Relaxed structures from a DFT study of an In dangling bond (backed by two P and one O) near the interface of Al2O3 on In-terminated InP(001)

They can include metastable forms and reference structures, such as a clean host or a free molecule. Learned potentials proposed many of the starting structures, and made any amorphous part.

A periodic cell (Al58HIn56O98P48, charge +1), relaxed in r2SCAN:
261
Lattice="11.8136 0 0 0 11.8136 0 0.3338 0.4991 31.6408" pbc="T T T"
In 0.508 0.137 0.067
In 8.989 3.055 0.143
O 7.905 10.859 0.101
In 2.76 3.313 0.211
In 11.503 6.305 0.16
In 6.073 0.043 0.42
In 8.932 9.239 0.907
In 2.942 9.09 1
P 4.524 4.757 1.54
P 7.418 1.781 1.699
P 10.293 4.65 1.691
P 1.552 1.719 1.817
P 1.361 7.41 1.841
P 7.322 7.492 1.76
P 10.655 10.787 1.861
P 4.56 10.643 2.035
In 5.904 3.284 3.134
In 8.974 0.316 3.197
In 11.832 3.205 3.178
In 3.074 6.076 3.21
In 8.856 6.099 3.244
In 0.058 9.114 3.31
In 2.985 0.338 3.379
In 5.987 8.994 3.362
P 4.553 1.786 4.741
P 10.381 1.782 4.747
P 1.557 4.626 4.685
P 7.392 4.646 4.737
P 10.373 7.585 4.713
P 7.515 10.576 4.682
P 4.433 7.587 4.781
P 1.565 10.565 4.791
In 6.015 0.233 6.163
In 11.857 0.258 6.185
In 3.019 3.195 6.211
In 8.897 3.212 6.223
In 0.09 6.131 6.158
In 5.958 6.133 6.223
In 8.941 9.095 6.194
In 3.02 9.106 6.267
P 1.544 1.71 7.683
P 7.454 1.702 7.7
P 4.486 4.662 7.705
P 10.416 4.68 7.675
P 1.53 7.607 7.695
P 7.448 7.632 7.679
P 4.531 10.594 7.688
P 10.406 10.574 7.679
In 11.882 3.191 9.149
In 8.945 6.164 9.137
In 3.029 0.242 9.152
In 8.939 0.228 9.161
In 5.975 3.188 9.157
In 3.018 6.142 9.16
In 5.982 9.102 9.164
In 11.869 9.095 9.152
P 4.498 1.722 10.647
P 10.421 1.704 10.645
P 1.531 4.685 10.643
P 7.469 4.682 10.619
P 4.516 7.596 10.642
P 1.53 10.58 10.628
P 10.416 7.612 10.656
P 7.467 10.565 10.653
In 11.883 0.227 12.138
In 6.009 0.263 12.097
In 3.014 3.213 12.088
In 8.955 3.218 12.078
In 6.019 6.145 12.126
In 11.886 6.142 12.148
In 2.987 9.06 12.052
In 8.929 9.072 12.116
P 4.491 10.536 13.468
P 1.519 1.781 13.585
P 7.497 1.767 13.576
P 10.416 4.642 13.637
P 4.52 4.659 13.592
P 1.54 7.64 13.63
P 10.387 10.539 13.617
P 7.517 7.574 13.656
In 3.06 0.248 14.878
In 8.944 0.263 15.042
In 3.027 6.121 15.04
In 6.017 9.172 14.96
In 5.957 3.157 15.063
In 11.786 9.012 15.132
In 11.87 3.201 15.162
In 9.017 6.105 15.171
P 1.444 10.741 16.349
P 4.621 7.6 16.441
P 4.646 1.461 16.451
P 7.306 10.758 16.472
P 1.598 4.691 16.582
P 10.515 1.57 16.68
P 7.45 4.614 16.679
P 10.521 7.449 16.776
In 2.985 9.136 17.468
In 8.841 9.119 17.579
In 3.044 2.916 17.656
In 8.606 2.67 17.835
In 6.279 6.467 18.002
In 0.465 0.308 18.281
O 1.496 7.969 18.352
In 0.568 6.146 18.462
In 5.956 12.074 18.452
O 7.298 8.117 18.619
O 1.498 2.023 18.787
O 7.709 1.342 19.127
O 4.417 3.313 19.153
O 2.579 10.198 19.309
O 8.572 10.266 19.374
O 3.29 5.973 19.668
O 4.255 0.669 19.754
Al 1.251 8.985 19.753
O 5.558 10.224 19.788
O 0.614 4.583 19.905
Al 7.098 9.305 19.934
O 11.346 9.334 19.949
Al 4.529 4.818 20.003
O 6.002 5.831 19.976
Al 1.068 2.908 20.241
O 11.528 11.771 20.163
Al 10.055 10.672 20.343
Al 3.901 10.84 20.338
O 11.729 6.964 20.627
Al 4.332 2.223 20.744
Al 7.906 1.411 20.954
O 11.337 2.469 20.977
O 6.203 2.171 21.101
O 2.24 8.339 21.086
O 2.544 2.932 21.221
Al 3.018 6.799 21.153
O 9.472 0.455 21.33
Al 0.381 5.495 21.401
O 7.094 8.242 21.39
Al 10.909 8.337 21.489
O 8.49 3.078 21.614
O 4.698 4.004 21.584
Al 6.136 6.721 21.555
O 9.516 9.549 21.612
Al 11.315 0.819 21.843
O 3.137 10.639 21.998
Al 10.201 3.257 22.128
Al 6.619 3.675 22.107
O 2.045 5.633 22.13
O 4.472 6.893 22.138
O 7.239 11.936 22.118
O 4.221 1.164 22.336
O 10.852 4.888 22.391
O 6.855 5.433 22.546
O 1.196 0.907 22.551
Al 3 4.063 22.599
O 9.807 7.378 22.613
Al 2.108 9.248 22.628
Al 8.415 8.565 22.684
O 0.288 9.069 22.65
Al 5.895 1.05 22.813
Al 8.886 11.509 23.014
Al 2.804 12.122 23.006
O 10.779 11.461 23.222
O 10.916 2.268 23.416
O 6.447 2.662 23.549
Al 10.172 6.022 23.653
O 1.543 3.716 23.762
O 2.82 8.088 23.786
O 4.087 4.728 23.875
O 8.478 9.976 23.862
Al 0.994 2.026 23.971
Al 3.752 6.546 23.995
O 7.556 7.692 24.015
Al 11.713 10.214 23.977
O 8.743 1.122 24.136
O 1.73 10.325 24.232
Al 7.146 6.009 24.252
O 8.857 5.178 24.434
O 2.734 1.222 24.546
O 6.077 0.423 24.575
O 11.655 6.351 24.586
Al 7.243 1.737 24.804
Al 1.113 5.093 24.878
O 5.263 6.838 24.852
Al 10.215 1.622 25.093
Al 8.116 8.944 25.294
Al 2.345 8.966 25.256
O 12.002 1.412 25.408
Al 4.973 4.519 25.389
O 6.71 4.742 25.413
O 2.551 5.943 25.387
O 10.937 9.548 25.404
O 6.309 9.555 25.574
O 9.39 7.572 25.749
Al 8.446 4.121 25.895
Al 11.31 7.754 25.877
O 10.146 3.309 25.96
Al 6.028 11.228 26.049
Al 3.641 1.37 26.07
O 4.567 2.931 26.126
Al 5.359 8.156 26.055
O 7.755 2.492 26.249
O 1.19 8.304 26.384
O 3.68 8.734 26.361
O 9.669 0.453 26.469
O 0.988 4.261 26.452
O 4.513 11.782 26.735
O 8.539 9.712 26.895
Al 10.215 10.51 26.884
Al 0.703 0.959 26.995
O 4.454 5.299 27.002
Al 11.354 3.576 27.24
Al 2.574 5.065 27.15
O 11.05 6.516 27.193
Al 9.285 6.632 27.238
O 6.526 7.439 27.235
O 12.017 11.156 27.23
O 2.343 1.42 27.309
O 8.605 5.034 27.435
O 6.888 12.074 27.393
Al 8.376 1.275 27.588
Al 2.555 8.066 27.751
Al 4.779 3.618 27.894
O 11.49 1.979 28.037
O 1.885 6.405 28.109
Al 5.522 6.308 28.259
Al 7.62 8.849 28.256
O 3.037 3.77 28.369
O 10.771 9.414 28.412
O 4.12 7.522 28.533
Al 5.351 12.131 28.532
O 4.853 2.043 28.615
O 6.125 4.607 28.638
Al 12.044 6.118 28.558
O 6.044 9.676 28.607
O 8.807 7.465 28.659
O 8.538 2.663 28.758
O 11.633 4.414 28.82
Al 0.373 10.351 28.768
Al 3.035 1.896 28.94
Al 7.855 4.242 28.909
O 1.964 9.505 28.853
O 9.191 12.107 29.017
O 3.653 11.923 29.334
Al 10.632 1.212 29.419
Al 5.138 8.541 29.561
Al 9.98 8.392 29.677
O 11.435 7.099 29.804
O 8.438 9.532 29.765
O 6.098 7.085 29.916
O 11.772 11.7 29.893
Al 2.988 10.483 29.971
Al 8.029 11.203 29.993
O 6.426 12.01 30.012
O 1.716 2.141 30.146
Al 0.549 3.487 30.175
O 8.11 4.832 30.608
O 10.895 2.473 30.726
O 4.142 9.355 30.71
H 4.28 3.004 30.856
O 1.27 4.738 31.186
O 10.37 8.456 31.425
O 2.094 10.826 31.436
In 6.79 6.218 31.637

A periodic cell (Al58HIn56O98P48, charge +1), relaxed in r2SCAN:
261
Lattice="11.8136 0 0 0 11.8136 0 0.3338 0.4991 31.6408" pbc="T T T"
In 0.494 0.147 0.06
In 8.978 3.063 0.146
O 7.896 10.872 0.097
In 2.747 3.314 0.209
In 11.507 6.296 0.155
In 6.061 0.048 0.419
In 8.914 9.237 0.886
In 2.921 9.092 0.988
P 4.518 4.747 1.536
P 7.412 1.779 1.697
P 10.289 4.647 1.689
P 1.545 1.714 1.81
P 1.357 7.402 1.835
P 7.314 7.486 1.752
P 10.644 10.777 1.847
P 4.55 10.633 2.025
In 5.894 3.272 3.134
In 8.966 0.301 3.188
In 11.819 3.19 3.174
In 3.067 6.064 3.204
In 8.845 6.089 3.238
In 0.043 9.102 3.298
In 2.975 0.323 3.372
In 5.973 8.98 3.354
P 4.547 1.764 4.733
P 10.375 1.758 4.742
P 1.554 4.604 4.673
P 7.389 4.628 4.731
P 10.368 7.565 4.704
P 7.51 10.554 4.67
P 4.428 7.566 4.776
P 1.558 10.542 4.781
In 0.083 6.101 6.146
In 6.008 0.205 6.152
In 11.848 0.228 6.181
In 3.009 3.167 6.203
In 8.888 3.185 6.217
In 5.951 6.106 6.22
In 8.932 9.068 6.184
In 3.007 9.077 6.26
P 1.54 1.675 7.674
P 7.449 1.666 7.691
P 4.481 4.626 7.697
P 10.416 4.645 7.664
P 1.524 7.566 7.687
P 7.447 7.6 7.671
P 10.401 10.537 7.673
P 4.527 10.559 7.674
In 3.025 0.202 9.14
In 5.965 3.145 9.149
In 11.873 3.147 9.142
In 8.946 6.127 9.126
In 11.858 9.044 9.144
In 8.93 0.186 9.154
In 3.01 6.097 9.154
In 5.975 9.066 9.153
P 4.495 1.673 10.64
P 10.421 1.65 10.636
P 1.529 4.631 10.639
P 7.475 4.634 10.597
P 4.515 7.549 10.628
P 1.537 10.519 10.605
P 7.458 10.521 10.646
P 10.408 7.567 10.661
In 2.992 9.011 12.044
In 6 0.213 12.099
In 3.001 3.147 12.088
In 8.945 3.161 12.064
In 6.029 6.098 12.096
In 11.882 6.084 12.142
In 8.909 9.026 12.119
In 11.883 11.963 12.113
P 4.497 10.473 13.474
P 1.525 1.675 13.568
P 7.497 1.707 13.568
P 4.544 4.599 13.554
P 10.415 4.574 13.621
P 1.541 7.588 13.62
P 10.372 10.492 13.608
P 7.489 7.53 13.659
In 3.038 11.953 14.904
In 3.095 6.098 14.985
In 6.003 9.125 15.004
In 8.976 0.251 15.066
In 11.782 3.013 15.119
In 5.965 3.107 15.052
In 8.977 6.021 15.132
In 11.764 8.954 15.106
P 4.68 1.364 16.424
P 1.704 4.471 16.377
P 1.411 10.644 16.377
P 4.585 7.568 16.504
P 7.355 10.692 16.484
P 10.579 1.421 16.737
P 7.442 4.564 16.678
P 10.504 7.353 16.73
In 2.898 9.04 17.59
In 8.901 9.081 17.637
In 3.1 2.792 17.662
In 8.666 2.6 17.756
In 6.313 6.447 17.998
In 0.624 5.9 18.079
O 1.394 7.795 18.394
In 6.003 12.051 18.439
O 7.323 8.098 18.648
In 1.008 11.753 18.656
O 1.528 1.961 18.813
O 7.714 1.36 19.12
O 4.436 3.331 19.141
O 2.625 10.351 19.246
O 8.555 10.274 19.405
O 3.359 6.02 19.647
O 4.3 0.707 19.758
O 0.599 4.663 19.828
O 5.566 10.228 19.792
Al 0.854 8.416 19.91
Al 7.093 9.31 19.936
O 11.145 9.288 19.942
Al 4.562 4.835 19.986
O 6.049 5.829 19.986
Al 1.066 2.953 20.195
Al 3.937 10.878 20.337
O 11.595 11.709 20.3
Al 10.021 10.74 20.366
Al 4.353 2.259 20.741
O 11.764 7.119 20.809
Al 7.915 1.453 20.942
O 11.354 2.517 20.956
O 2.254 8.376 21.02
O 6.217 2.209 21.107
Al 3.069 6.838 21.131
O 2.536 2.989 21.189
O 9.49 0.524 21.315
Al 0.4 5.545 21.359
O 7.086 8.277 21.413
O 8.495 3.127 21.609
O 4.704 4.035 21.577
Al 6.152 6.737 21.552
Al 10.783 8.456 21.626
O 9.451 9.711 21.732
Al 11.33 0.869 21.872
O 3.157 10.678 21.987
Al 10.21 3.305 22.1
Al 6.644 3.71 22.108
O 2.062 5.667 22.075
O 4.495 6.941 22.139
O 7.249 11.967 22.105
O 4.224 1.208 22.336
O 10.842 4.958 22.332
O 1.214 0.954 22.564
Al 3.006 4.104 22.575
O 6.865 5.467 22.561
O 0.276 9.173 22.637
Al 2.105 9.298 22.573
O 9.723 7.451 22.653
Al 8.326 8.647 22.749
Al 5.906 1.089 22.802
Al 8.89 11.52 23.007
Al 2.816 12.155 23.017
O 10.775 11.537 23.273
O 10.928 2.323 23.394
O 6.451 2.701 23.549
Al 10.161 6.06 23.633
O 1.542 3.772 23.742
O 2.796 8.122 23.742
O 4.081 4.77 23.862
O 8.424 10.038 23.933
Al 1.015 2.079 23.973
Al 3.744 6.587 23.989
Al 11.737 10.3 24.004
O 8.742 1.164 24.112
O 7.511 7.74 24.064
O 1.753 10.38 24.218
Al 7.142 6.045 24.267
O 8.858 5.22 24.431
O 2.743 1.274 24.548
O 6.077 0.456 24.565
O 11.645 6.395 24.56
Al 7.249 1.767 24.796
Al 1.106 5.139 24.867
O 5.243 6.862 24.867
Al 10.219 1.645 25.064
Al 2.343 8.997 25.224
Al 8.093 8.981 25.346
O 12.008 1.452 25.397
Al 4.97 4.563 25.38
O 6.71 4.774 25.417
O 2.543 5.99 25.373
O 10.938 9.591 25.397
O 6.292 9.59 25.61
O 9.384 7.617 25.761
O 10.147 3.337 25.94
Al 8.45 4.147 25.889
Al 11.301 7.798 25.871
Al 6.019 11.27 26.044
Al 3.642 1.413 26.074
O 4.564 2.973 26.118
Al 5.351 8.181 26.071
O 7.753 2.521 26.244
O 3.67 8.77 26.335
O 0.985 4.297 26.437
O 1.187 8.341 26.357
O 9.667 0.482 26.451
O 4.508 11.822 26.734
O 8.54 9.746 26.93
Al 10.212 10.546 26.887
Al 0.7 0.995 26.989
O 4.449 5.333 26.997
Al 2.573 5.098 27.142
Al 11.349 3.607 27.225
O 11.055 6.546 27.178
Al 9.288 6.659 27.24
O 6.54 7.463 27.234
O 12.012 11.192 27.222
O 2.339 1.454 27.308
O 8.615 5.057 27.43
O 6.882 12.107 27.388
Al 8.377 1.298 27.574
Al 2.554 8.106 27.728
Al 4.776 3.652 27.884
O 11.481 2.011 28.026
O 1.888 6.445 28.092
Al 5.528 6.332 28.251
Al 7.634 8.867 28.282
O 3.033 3.805 28.362
O 10.782 9.433 28.408
Al 12.05 6.146 28.544
O 4.131 7.565 28.497
Al 5.351 12.173 28.531
O 4.848 2.079 28.606
O 6.132 4.629 28.619
O 6.068 9.692 28.64
O 8.553 2.682 28.748
O 8.817 7.481 28.67
O 11.636 4.444 28.805
O 1.969 9.541 28.83
Al 0.376 10.383 28.758
Al 3.031 1.931 28.941
Al 7.86 4.259 28.9
O 9.188 12.12 29.001
O 3.657 11.956 29.336
Al 10.619 1.243 29.406
Al 5.137 8.557 29.562
Al 10.001 8.407 29.68
O 11.452 7.123 29.797
O 8.462 9.55 29.785
O 6.079 7.089 29.917
O 11.764 11.731 29.88
Al 2.99 10.51 29.961
Al 8.026 11.222 29.987
O 6.429 12.045 30.005
O 1.706 2.168 30.138
Al 0.538 3.51 30.165
O 8.103 4.838 30.603
O 10.884 2.498 30.715
O 4.13 9.369 30.7
H 4.261 3.01 30.84
O 1.262 4.756 31.182
O 10.375 8.449 31.432
O 2.082 10.838 31.421
In 6.779 6.216 31.635

A periodic cell (Al58HIn56O98P48, net moment 1 μB), relaxed in r2SCAN:
261
Lattice="11.8136 0 0 0 11.8136 0 0.3338 0.4991 31.6408" pbc="T T T"
In 6.456 5.718 -0.003
In 0.511 0.137 0.068
In 8.986 3.05 0.139
O 7.894 10.851 0.103
In 2.76 3.31 0.215
In 11.502 6.297 0.16
In 6.066 0.042 0.419
In 8.927 9.233 0.905
In 2.94 9.086 1
P 4.518 4.76 1.539
P 7.412 1.781 1.695
P 10.286 4.647 1.689
P 1.546 1.72 1.817
P 1.355 7.409 1.838
P 7.315 7.491 1.76
P 10.648 10.785 1.855
P 4.553 10.644 2.035
In 5.897 3.283 3.135
In 8.967 0.313 3.196
In 11.823 3.203 3.181
In 3.065 6.075 3.213
In 8.848 6.097 3.246
In 0.049 9.114 3.309
In 2.977 0.337 3.383
In 5.979 8.995 3.364
P 4.544 1.787 4.739
P 10.37 1.781 4.744
P 1.547 4.625 4.684
P 7.382 4.647 4.734
P 10.363 7.585 4.709
P 7.506 10.576 4.679
P 4.423 7.588 4.778
P 1.554 10.565 4.788
In 6.006 0.234 6.167
In 11.846 0.257 6.19
In 3.009 3.195 6.216
In 8.886 3.212 6.224
In 0.077 6.131 6.162
In 5.947 6.133 6.227
In 8.931 9.094 6.198
In 3.009 9.105 6.269
P 1.531 1.712 7.68
P 7.442 1.705 7.696
P 4.474 4.664 7.703
P 10.4 4.681 7.67
P 1.517 7.608 7.691
P 7.435 7.634 7.676
P 4.518 10.596 7.682
P 10.393 10.576 7.677
In 8.93 6.164 9.144
In 3.015 0.242 9.157
In 8.926 0.233 9.167
In 5.963 3.19 9.164
In 11.866 3.192 9.154
In 3.003 6.143 9.165
In 5.969 9.106 9.168
In 11.857 9.096 9.157
P 4.484 1.724 10.64
P 10.407 1.707 10.643
P 1.512 4.688 10.637
P 7.454 4.684 10.62
P 4.501 7.6 10.635
P 1.514 10.584 10.625
P 7.45 10.574 10.646
P 10.401 7.615 10.65
In 5.996 0.274 12.108
In 2.999 3.217 12.09
In 8.942 3.22 12.091
In 5.997 6.146 12.134
In 2.973 9.064 12.055
In 8.917 9.085 12.116
In 11.866 0.228 12.152
In 11.864 6.141 12.155
P 4.474 10.543 13.463
P 1.51 1.784 13.58
P 7.475 1.776 13.576
P 10.403 4.646 13.638
P 4.499 4.656 13.584
P 1.524 7.643 13.62
P 7.504 7.586 13.634
P 10.357 10.557 13.617
In 3.043 0.25 14.893
In 3.013 6.122 15.038
In 5.999 9.171 14.956
In 8.928 0.305 15.078
In 5.969 3.191 15.093
In 11.774 9.034 15.118
In 11.846 3.185 15.176
In 8.961 6.086 15.174
P 4.644 1.469 16.441
P 4.61 7.594 16.432
P 1.424 10.745 16.358
P 7.287 10.761 16.459
P 1.579 4.695 16.579
P 10.427 1.646 16.677
P 7.46 4.595 16.671
P 10.502 7.454 16.741
In 2.973 9.126 17.445
In 8.82 9.117 17.546
In 3.038 2.917 17.645
In 6.308 6.441 17.956
In 0.337 0.403 18.187
In 8.852 2.966 18.278
O 1.488 7.954 18.349
In 6.01 0.317 18.449
In 0.503 6.154 18.447
O 7.288 8.109 18.599
O 1.495 2.019 18.777
O 7.741 1.328 19.149
O 4.416 3.302 19.149
O 2.636 10.153 19.303
O 8.594 10.234 19.363
O 3.31 5.965 19.663
Al 1.28 8.994 19.738
O 4.275 0.665 19.754
O 5.589 10.227 19.802
O 0.634 4.579 19.899
Al 7.107 9.291 19.917
Al 4.549 4.812 19.987
O 6.017 5.826 19.958
O 11.382 9.332 19.978
O 11.513 11.778 20.112
Al 1.077 2.904 20.23
Al 10.067 10.653 20.326
Al 3.936 10.831 20.322
O 11.698 6.94 20.622
Al 4.335 2.215 20.735
Al 7.909 1.388 20.952
O 11.356 2.46 20.99
O 6.204 2.159 21.119
Al 3.027 6.789 21.14
O 2.227 8.318 21.09
O 2.549 2.922 21.218
O 9.483 0.439 21.34
Al 0.387 5.482 21.39
O 7.111 8.228 21.383
Al 6.146 6.709 21.532
Al 10.923 8.328 21.491
O 4.707 4.003 21.577
O 9.53 9.542 21.612
O 8.49 3.057 21.654
Al 11.326 0.793 21.806
O 3.143 10.63 21.988
Al 10.209 3.243 22.13
Al 6.632 3.666 22.109
O 2.052 5.628 22.128
O 4.482 6.889 22.132
O 7.249 11.932 22.139
O 4.222 1.162 22.34
O 10.865 4.875 22.393
O 1.198 0.892 22.544
O 6.863 5.429 22.543
Al 3.012 4.056 22.586
O 9.815 7.373 22.623
Al 2.116 9.238 22.621
Al 8.424 8.559 22.677
O 0.297 9.048 22.67
Al 5.899 1.055 22.806
Al 8.9 11.505 23.012
Al 2.808 12.113 22.997
O 10.796 11.458 23.222
O 10.922 2.279 23.436
O 6.446 2.667 23.561
Al 10.184 6.009 23.644
O 1.557 3.705 23.76
O 2.834 8.084 23.784
O 4.095 4.724 23.868
O 8.492 9.971 23.862
Al 0.986 2.019 23.957
Al 3.765 6.542 23.973
O 7.561 7.692 24.018
Al 11.724 10.209 23.977
O 8.754 1.11 24.149
Al 7.156 6.007 24.244
O 1.741 10.32 24.233
O 8.866 5.178 24.438
O 2.736 1.208 24.544
O 6.078 0.426 24.58
O 11.661 6.342 24.59
Al 7.252 1.733 24.8
O 5.267 6.833 24.849
Al 1.123 5.084 24.867
Al 10.225 1.623 25.094
Al 8.126 8.943 25.29
Al 2.354 8.96 25.25
O 12.011 1.412 25.411
Al 4.98 4.52 25.382
O 6.717 4.746 25.414
O 2.559 5.936 25.382
O 10.947 9.548 25.409
O 6.315 9.556 25.576
O 9.397 7.575 25.753
Al 8.45 4.12 25.894
Al 11.316 7.749 25.871
O 10.148 3.307 25.972
Al 5.366 8.153 26.045
Al 6.035 11.23 26.049
Al 3.646 1.368 26.06
O 4.566 2.934 26.126
O 7.757 2.49 26.249
O 0.993 4.26 26.449
O 1.198 8.3 26.381
O 3.688 8.731 26.361
O 9.68 0.454 26.482
O 4.52 11.786 26.741
O 8.545 9.713 26.895
Al 10.223 10.508 26.881
Al 0.713 0.958 26.994
O 4.46 5.301 27.001
Al 2.579 5.066 27.14
Al 11.363 3.574 27.238
O 11.056 6.517 27.195
Al 9.29 6.632 27.237
O 6.526 7.442 27.237
O 12.027 11.155 27.233
O 2.352 1.42 27.308
O 8.606 5.036 27.436
O 6.895 12.072 27.399
Al 8.381 1.277 27.588
Al 2.561 8.065 27.747
Al 4.781 3.621 27.89
O 11.502 1.978 28.042
O 1.892 6.404 28.106
Al 5.523 6.309 28.257
Al 7.625 8.85 28.253
O 3.04 3.772 28.368
O 10.777 9.414 28.415
O 4.122 7.523 28.538
Al 5.354 12.135 28.529
O 4.858 2.048 28.617
O 6.126 4.609 28.639
Al 12.051 6.117 28.556
O 6.052 9.677 28.614
O 8.811 7.465 28.659
O 8.535 2.666 28.76
O 11.638 4.414 28.819
Al 0.38 10.349 28.768
Al 3.039 1.9 28.938
Al 7.856 4.245 28.906
O 1.971 9.504 28.853
O 9.192 12.112 29.028
O 3.658 11.926 29.336
Al 10.64 1.208 29.419
Al 5.143 8.54 29.563
Al 9.984 8.391 29.676
O 11.444 7.101 29.803
O 8.444 9.533 29.764
O 6.101 7.084 29.918
O 11.778 11.697 29.895
Al 2.994 10.484 29.971
Al 8.027 11.203 29.992
O 6.425 12.013 30.012
O 1.721 2.142 30.146
Al 0.552 3.485 30.172
O 8.111 4.834 30.607
O 10.898 2.472 30.725
O 4.147 9.356 30.711
H 4.28 2.995 30.863
O 1.271 4.736 31.185
O 10.365 8.445 31.426
O 2.097 10.826 31.435
